Relaxed surfaces of AgPtPd6S8 (P-4)

Miller indices refer to the conventional cell with roughly a = 6.5 Å, c = 6.7 Å. A slab's termination, or an adsorbate's site, needn't be the most stable one. Unless it was free, the lattice is the bulk crystal's, which may come from another functional.

A (121) slab (4 Ag, 24 Pd, 4 Pt and 32 S atoms), relaxed in r2SCAN with the first 28 atoms held:
64
Lattice="9.3125 0 0 0.0958 11.3854 0 0 0 24.6327" pbc="T T F"
Ag 4.704 3.808 10.248
S 6.079 1.755 10.391
Pd 7.023 9.412 10.476
S 1.113 8.155 10.736
Pd 8.351 1.729 10.888
Pd 1.215 4.753 10.913
Pd 3.409 7.791 10.948
Pd 1.281 10.46 10.923
S 1.397 1.407 11.008
Pd 4.738 0.108 11.361
S 5.729 7.657 11.439
Pt 7.056 5.712 11.588
S 8.547 3.9 11.83
S 3.239 9.885 12.075
S 3.895 3.437 12.558
S 7.825 9.501 12.666
Ag 0.096 7.616 12.927
S 1.47 5.563 13.07
Pd 2.319 1.835 13.155
S 5.721 0.578 13.415
Pd 8.017 0.214 13.627
Pd 5.889 2.883 13.602
Pd 3.742 5.537 13.567
Pd 5.919 8.561 13.592
S 6.101 5.215 13.687
Pd 0.13 3.916 14.04
S 1.025 0.079 14.118
Pt 2.448 9.52 14.267
S 3.862 7.194 7.24
S 7.765 1.837 7.364
S 1.423 9.311 7.621
Ag 0.134 0.082 7.731
Pd 2.34 5.696 8.011
S 5.741 4.375 8.065
Pd 5.913 6.703 8.22
Pd 3.708 9.275 8.237
Pd 5.841 0.957 8.286
S 6.076 9.057 8.348
Pd 8.011 3.927 8.389
S 1.031 3.801 8.695
Pd 0.163 7.731 8.737
Pt 2.319 1.89 9.038
S 3.816 0.116 9.121
S 7.863 6.084 9.383
S 8.572 10.997 9.946
S 3.151 5.683 10.087
S 3.927 7.726 14.416
S 7.862 2.318 14.587
S 8.581 7.24 15.29
S 3.122 1.87 15.392
Ag 4.691 0.026 15.676
Pd 6.993 5.616 15.767
S 6.14 9.4 15.835
Pd 8.438 9.414 16.137
Pd 1.143 1.03 16.211
Pd 3.405 4.041 16.21
S 1.049 4.283 16.168
Pd 1.25 6.631 16.308
S 1.485 9.016 16.34
Pd 4.833 7.561 16.492
Pt 7.058 1.972 16.615
S 5.769 3.896 16.758
S 8.467 0.204 17.067
S 3.299 6.098 17.265

A (121) slab (4 Ag, 24 Pd, 4 Pt and 32 S atoms), relaxed in r2SCAN with the first 32 atoms held:
64
Lattice="9.3125 0 0 0.0958 11.3854 0 0 0 24.6327" pbc="T T F"
S 3.862 7.194 5.99
S 7.765 1.837 6.114
S 1.423 9.311 6.371
Ag 0.134 0.082 6.481
S 5.741 4.375 6.815
Pd 2.34 5.696 6.761
Pd 5.841 0.957 7.036
Pd 5.913 6.703 6.97
Pd 3.708 9.275 6.987
Pd 8.011 3.927 7.139
S 6.076 9.057 7.098
S 1.031 3.801 7.445
Pd 0.163 7.731 7.487
Pt 2.319 1.89 7.788
S 3.816 0.116 7.871
S 7.863 6.084 8.133
S 8.572 10.997 8.696
S 3.151 5.683 8.837
Ag 4.704 3.808 8.998
S 6.079 1.755 9.141
Pd 7.023 9.412 9.226
S 1.113 8.155 9.486
Pd 8.351 1.729 9.638
Pd 1.215 4.753 9.663
Pd 3.409 7.791 9.698
Pd 1.281 10.46 9.673
S 1.397 1.407 9.758
Pd 4.738 0.108 10.111
S 5.729 7.657 10.189
Pt 7.056 5.712 10.338
S 8.547 3.9 10.58
S 3.239 9.885 10.825
S 3.863 3.402 11.301
S 7.842 9.432 11.438
S 1.468 5.555 11.827
Ag 0.129 7.615 11.77
Pd 2.363 1.763 11.92
S 5.765 0.527 12.097
Pd 5.892 2.844 12.249
Pd 8.071 0.162 12.317
Pd 3.723 5.493 12.343
S 6.077 5.169 12.393
Pd 5.895 8.567 12.358
Pd 0.163 3.911 12.808
S 1.045 0.035 12.885
Pt 2.391 9.448 13.008
S 3.909 7.687 13.161
S 7.875 2.287 13.272
S 8.559 7.188 14.091
S 3.144 1.823 14.158
Ag 4.803 0.076 14.439
Pd 6.958 5.568 14.488
S 6.127 9.383 14.6
S 1.056 4.235 14.939
Pd 8.423 9.367 14.903
Pd 1.15 0.997 14.965
Pd 3.409 3.998 14.959
Pd 1.238 6.579 15.088
S 1.465 8.962 15.095
Pd 4.822 7.532 15.236
Pt 7.054 1.921 15.301
S 5.763 3.837 15.464
S 8.464 0.17 15.787
S 3.304 6.058 16.017

A (121) slab (4 Ag, 24 Pd, 4 Pt and 32 S atoms), relaxed in r2SCAN with the first 32 atoms held:
64
Lattice="9.3125 0 0 0.0958 11.3854 0 0 0 24.6327" pbc="T T F"
S 3.299 6.098 6.118
S 8.467 0.204 6.316
S 5.769 3.896 6.624
Pt 7.058 1.972 6.768
Pd 4.833 7.561 6.891
S 1.485 9.016 7.043
Pd 1.25 6.631 7.075
Pd 1.143 1.03 7.172
Pd 3.405 4.041 7.173
S 1.049 4.283 7.215
Pd 8.438 9.414 7.246
S 6.14 9.4 7.548
Pd 6.993 5.616 7.615
Ag 4.691 0.026 7.707
S 3.122 1.87 7.991
S 8.581 7.24 8.092
S 7.862 2.318 8.796
S 3.927 7.726 8.967
Pt 2.448 9.52 9.116
S 1.025 0.079 9.265
Pd 0.13 3.916 9.343
S 6.101 5.215 9.696
Pd 8.017 0.214 9.756
Pd 5.889 2.883 9.78
Pd 3.742 5.537 9.816
Pd 5.919 8.561 9.791
S 5.721 0.578 9.967
Pd 2.319 1.835 10.228
S 1.47 5.563 10.312
Ag 0.096 7.616 10.455
S 7.825 9.501 10.717
S 3.895 3.437 10.825
S 3.257 9.946 11.317
S 8.56 3.95 11.578
Pt 7.065 5.746 11.798
S 5.719 7.666 11.921
Pd 4.758 0.139 12.058
S 1.321 1.403 12.291
Pd 1.264 10.484 12.435
Pd 8.312 1.776 12.494
Pd 1.244 4.787 12.49
Pd 3.425 7.858 12.455
S 1.119 8.196 12.635
Pd 6.939 9.43 12.887
S 6.064 1.804 13.012
Ag 4.813 3.911 13.136
S 3.184 5.734 13.293
S 8.523 11.013 13.405
S 7.86 6.134 14.005
S 3.784 0.157 14.264
Pt 2.257 1.9 14.276
Pd 0.159 7.774 14.633
S 1.024 3.822 14.681
Pd 8.012 3.978 15.005
S 6.033 9.099 15.022
Pd 5.81 1.016 15.112
Pd 3.678 9.314 15.139
Pd 5.908 6.752 15.18
S 5.756 4.431 15.355
Pd 2.337 5.728 15.354
Ag 0.097 0.123 15.611
S 1.396 9.365 15.744
S 7.746 1.881 16.012
S 3.842 7.233 16.146

A (121) slab with H added as an adsorbate (4 Ag, 1 H, 24 Pd, 4 Pt and 32 S atoms), relaxed in r2SCAN with the first 32 atoms held:
65
Lattice="9.3125 0 0 0.0958 11.3854 0 0 0 24.6327" pbc="T T F"
S 3.299 6.098 6.118
S 8.467 0.204 6.316
S 5.769 3.896 6.624
Pt 7.058 1.972 6.768
Pd 4.833 7.561 6.891
S 1.485 9.016 7.043
Pd 1.25 6.631 7.075
Pd 1.143 1.03 7.172
Pd 3.405 4.041 7.173
S 1.049 4.283 7.215
Pd 8.438 9.414 7.246
S 6.14 9.4 7.548
Pd 6.993 5.616 7.615
Ag 4.691 0.026 7.707
S 3.122 1.87 7.991
S 8.581 7.24 8.092
S 7.862 2.318 8.796
S 3.927 7.726 8.967
Pt 2.448 9.52 9.116
S 1.025 0.079 9.265
Pd 0.13 3.916 9.343
S 6.101 5.215 9.696
Pd 8.017 0.214 9.756
Pd 5.889 2.883 9.78
Pd 3.742 5.537 9.816
Pd 5.919 8.561 9.791
S 5.721 0.578 9.967
Pd 2.319 1.835 10.228
S 1.47 5.563 10.312
Ag 0.096 7.616 10.455
S 7.825 9.501 10.717
S 3.895 3.437 10.825
S 3.248 9.95 11.324
S 8.561 3.945 11.579
Pt 7.059 5.751 11.783
S 5.711 7.672 11.922
Pd 4.764 0.145 12.059
S 1.32 1.39 12.3
Pd 3.412 7.856 12.449
Pd 1.242 10.471 12.449
Pd 8.315 1.763 12.488
Pd 1.247 4.787 12.491
S 1.103 8.179 12.65
Pd 6.945 9.44 12.873
S 6.076 1.809 13.014
Ag 4.839 3.931 13.121
S 3.187 5.737 13.291
S 8.522 11.016 13.462
S 7.852 6.154 13.973
S 3.805 0.176 14.263
Pt 2.262 1.908 14.283
S 1.043 3.84 14.693
Pd 9.376 7.748 14.655
Pd 8.03 4.043 15.035
S 6.064 9.159 15.039
Pd 5.807 1.079 15.138
Pd 5.955 6.803 15.189
Pd 3.727 9.345 15.154
S 5.772 4.484 15.349
Pd 2.38 5.731 15.37
Ag 0.107 0.337 15.697
S 1.396 9.457 15.733
S 7.69 2.004 16.101
S 3.88 7.261 16.162
H 1.452 8.996 16.999

A (121) slab with H added as an adsorbate (4 Ag, 1 H, 24 Pd, 4 Pt and 32 S atoms), relaxed in r2SCAN with the first 32 atoms held:
65
Lattice="9.3125 0 0 0.0958 11.3854 0 0 0 24.6327" pbc="T T F"
S 3.299 6.098 6.118
S 8.467 0.204 6.316
S 5.769 3.896 6.624
Pt 7.058 1.972 6.768
Pd 4.833 7.561 6.891
S 1.485 9.016 7.043
Pd 1.25 6.631 7.075
Pd 1.143 1.03 7.172
Pd 3.405 4.041 7.173
S 1.049 4.283 7.215
Pd 8.438 9.414 7.246
S 6.14 9.4 7.548
Pd 6.993 5.616 7.615
Ag 4.691 0.026 7.707
S 3.122 1.87 7.991
S 8.581 7.24 8.092
S 7.862 2.318 8.796
S 3.927 7.726 8.967
Pt 2.448 9.52 9.116
S 1.025 0.079 9.265
Pd 0.13 3.916 9.343
S 6.101 5.215 9.696
Pd 8.017 0.214 9.756
Pd 5.889 2.883 9.78
Pd 3.742 5.537 9.816
Pd 5.919 8.561 9.791
S 5.721 0.578 9.967
Pd 2.319 1.835 10.228
S 1.47 5.563 10.312
Ag 0.096 7.616 10.455
S 7.825 9.501 10.717
S 3.895 3.437 10.825
S 3.265 9.948 11.318
S 8.565 3.955 11.57
Pt 7.077 5.755 11.793
S 5.731 7.676 11.929
Pd 4.738 0.161 12.062
S 1.35 1.451 12.301
Pd 1.273 10.512 12.41
Pd 8.315 1.791 12.468
Pd 1.247 4.77 12.486
Pd 3.438 7.857 12.456
S 1.138 8.22 12.622
Pd 6.963 9.439 12.896
S 6.066 1.815 13.021
Ag 4.792 3.902 13.138
S 3.175 5.726 13.315
S 8.548 11.04 13.385
S 7.887 6.148 13.996
S 3.831 0.164 14.303
Pt 2.305 1.911 14.492
Pd 0.198 7.781 14.622
S 1.051 3.868 14.696
Pd 8.039 3.995 15.003
S 6.085 9.109 15.041
Pd 5.881 0.979 15.11
Pd 3.731 9.325 15.149
Pd 5.937 6.76 15.167
S 5.771 4.438 15.324
Pd 2.37 5.738 15.404
Ag 0.197 0.176 15.554
S 1.445 9.385 15.707
S 7.809 1.886 15.98
H 2.817 2.127 15.951
S 3.882 7.244 16.159

A (121) slab with H added as an adsorbate (4 Ag, 1 H, 24 Pd, 4 Pt and 32 S atoms), relaxed in r2SCAN with the first 32 atoms held:
65
Lattice="9.3125 0 0 0.0958 11.3854 0 0 0 24.6327" pbc="T T F"
S 3.862 7.194 5.99
S 7.765 1.837 6.114
S 1.423 9.311 6.371
Ag 0.134 0.082 6.481
S 5.741 4.375 6.815
Pd 2.34 5.696 6.761
Pd 5.841 0.957 7.036
Pd 5.913 6.703 6.97
Pd 3.708 9.275 6.987
Pd 8.011 3.927 7.139
S 6.076 9.057 7.098
S 1.031 3.801 7.445
Pd 0.163 7.731 7.487
Pt 2.319 1.89 7.788
S 3.816 0.116 7.871
S 7.863 6.084 8.133
S 8.572 10.997 8.696
S 3.151 5.683 8.837
Ag 4.704 3.808 8.998
S 6.079 1.755 9.141
Pd 7.023 9.412 9.226
S 1.113 8.155 9.486
Pd 8.351 1.729 9.638
Pd 1.215 4.753 9.663
Pd 3.409 7.791 9.698
Pd 1.281 10.46 9.673
S 1.397 1.407 9.758
Pd 4.738 0.108 10.111
S 5.729 7.657 10.189
Pt 7.056 5.712 10.338
S 8.547 3.9 10.58
S 3.239 9.885 10.825
S 3.87 3.393 11.308
S 7.831 9.447 11.438
Ag 0.142 7.623 11.74
S 1.476 5.544 11.829
Pd 2.356 1.754 11.921
S 5.75 0.538 12.112
Pd 8.053 0.172 12.326
Pd 5.899 2.854 12.275
Pd 3.731 5.484 12.341
S 6.093 5.185 12.404
Pd 5.885 8.562 12.357
Pd 0.153 3.904 12.816
S 1.032 0.02 12.873
Pt 2.376 9.432 13
S 3.899 7.676 13.157
S 7.873 2.287 13.315
S 8.55 7.178 14.033
S 3.113 1.807 14.166
Ag 4.784 0.061 14.463
Pd 6.991 5.611 14.539
S 6.093 9.353 14.617
Pd 8.395 9.321 14.91
Pd 1.144 0.943 14.976
Pd 3.329 3.975 14.998
S 1.008 4.215 14.965
Pd 1.182 6.555 15.105
S 1.436 8.93 15.082
Pd 4.787 7.508 15.246
Pt 7.092 1.813 15.366
S 5.724 3.772 15.446
S 8.473 0.096 15.804
S 3.259 6.043 16.047
H 5.731 4.091 16.759

A (121) slab with S added as an adsorbate (4 Ag, 24 Pd, 4 Pt and 33 S atoms), relaxed in r2SCAN with the first 32 atoms held:
65
Lattice="9.3125 0 0 0.0958 11.3854 0 0 0 24.6327" pbc="T T F"
S 3.299 6.098 6.118
S 8.467 0.204 6.316
S 5.769 3.896 6.624
Pt 7.058 1.972 6.768
Pd 4.833 7.561 6.891
S 1.485 9.016 7.043
Pd 1.25 6.631 7.075
Pd 1.143 1.03 7.172
Pd 3.405 4.041 7.173
S 1.049 4.283 7.215
Pd 8.438 9.414 7.246
S 6.14 9.4 7.548
Pd 6.993 5.616 7.615
Ag 4.691 0.026 7.707
S 3.122 1.87 7.991
S 8.581 7.24 8.092
S 7.862 2.318 8.796
S 3.927 7.726 8.967
Pt 2.448 9.52 9.116
S 1.025 0.079 9.265
Pd 0.13 3.916 9.343
S 6.101 5.215 9.696
Pd 8.017 0.214 9.756
Pd 5.889 2.883 9.78
Pd 3.742 5.537 9.816
Pd 5.919 8.561 9.791
S 5.721 0.578 9.967
Pd 2.319 1.835 10.228
S 1.47 5.563 10.312
Ag 0.096 7.616 10.455
S 7.825 9.501 10.717
S 3.895 3.437 10.825
S 3.27 9.95 11.317
S 8.574 3.959 11.584
Pt 7.077 5.753 11.782
S 5.726 7.673 11.928
Pd 4.753 0.151 12.065
S 1.319 1.439 12.315
Pd 3.43 7.832 12.422
Pd 1.269 10.52 12.409
Pd 8.317 1.793 12.526
Pd 1.254 4.797 12.522
S 1.113 8.245 12.523
Pd 6.964 9.437 12.881
S 6.061 1.813 13.027
Ag 4.79 3.91 13.132
S 3.189 5.722 13.37
S 8.553 11.021 13.452
S 7.853 6.125 13.983
S 3.749 0.176 14.272
Pt 2.237 1.953 14.301
Pd 0.149 7.754 14.527
S 1.01 3.897 14.735
Pd 7.985 3.996 15.011
S 6.075 9.13 15.028
Pd 5.776 1.042 15.129
Pd 5.927 6.767 15.158
Pd 3.717 9.309 15.186
S 5.727 4.454 15.326
Pd 2.266 6.021 15.435
Ag 0.066 0.236 15.696
S 1.423 9.267 15.821
S 7.661 1.953 16.088
S 3.983 7.292 16.247
S 0.796 7.502 16.774

A (121) slab with S added as an adsorbate (4 Ag, 24 Pd, 4 Pt and 33 S atoms), relaxed in r2SCAN with the first 32 atoms held:
65
Lattice="9.3125 0 0 0.0958 11.3854 0 0 0 24.6327" pbc="T T F"
S 3.862 7.194 5.99
S 7.765 1.837 6.114
S 1.423 9.311 6.371
Ag 0.134 0.082 6.481
S 5.741 4.375 6.815
Pd 2.34 5.696 6.761
Pd 5.841 0.957 7.036
Pd 5.913 6.703 6.97
Pd 3.708 9.275 6.987
Pd 8.011 3.927 7.139
S 6.076 9.057 7.098
S 1.031 3.801 7.445
Pd 0.163 7.731 7.487
Pt 2.319 1.89 7.788
S 3.816 0.116 7.871
S 7.863 6.084 8.133
S 8.572 10.997 8.696
S 3.151 5.683 8.837
Ag 4.704 3.808 8.998
S 6.079 1.755 9.141
Pd 7.023 9.412 9.226
S 1.113 8.155 9.486
Pd 8.351 1.729 9.638
Pd 1.215 4.753 9.663
Pd 3.409 7.791 9.698
Pd 1.281 10.46 9.673
S 1.397 1.407 9.758
Pd 4.738 0.108 10.111
S 5.729 7.657 10.189
Pt 7.056 5.712 10.338
S 8.547 3.9 10.58
S 3.239 9.885 10.825
S 3.85 3.409 11.3
S 7.807 9.441 11.459
Ag 0.119 7.631 11.742
S 1.457 5.564 11.83
Pd 2.344 1.777 11.916
S 5.724 0.509 12.149
Pd 5.865 2.833 12.27
S 6.083 5.151 12.32
Pd 3.717 5.517 12.326
Pd 8.03 0.161 12.378
Pd 5.877 8.524 12.41
Pd 0.139 3.919 12.816
S 1.03 0.049 12.881
Pt 2.4 9.473 13.024
S 7.841 2.31 13.341
S 3.891 7.681 13.261
S 3.152 1.833 14.147
S 8.59 7.236 14.057
Ag 4.653 11.187 14.326
Pd 6.996 5.592 14.384
S 6.1 9.233 14.682
Pd 8.41 9.391 14.899
Pd 1.152 1.026 14.954
Pd 3.338 4.014 15.033
S 1.008 4.271 14.953
Pd 1.23 6.622 15.092
S 1.461 9.004 15.103
Pd 4.891 7.224 15.334
Pt 7.169 2.019 15.458
S 5.752 3.937 15.531
S 8.472 0.202 15.786
S 3.165 6.008 16.164
S 6.399 5.642 16.626
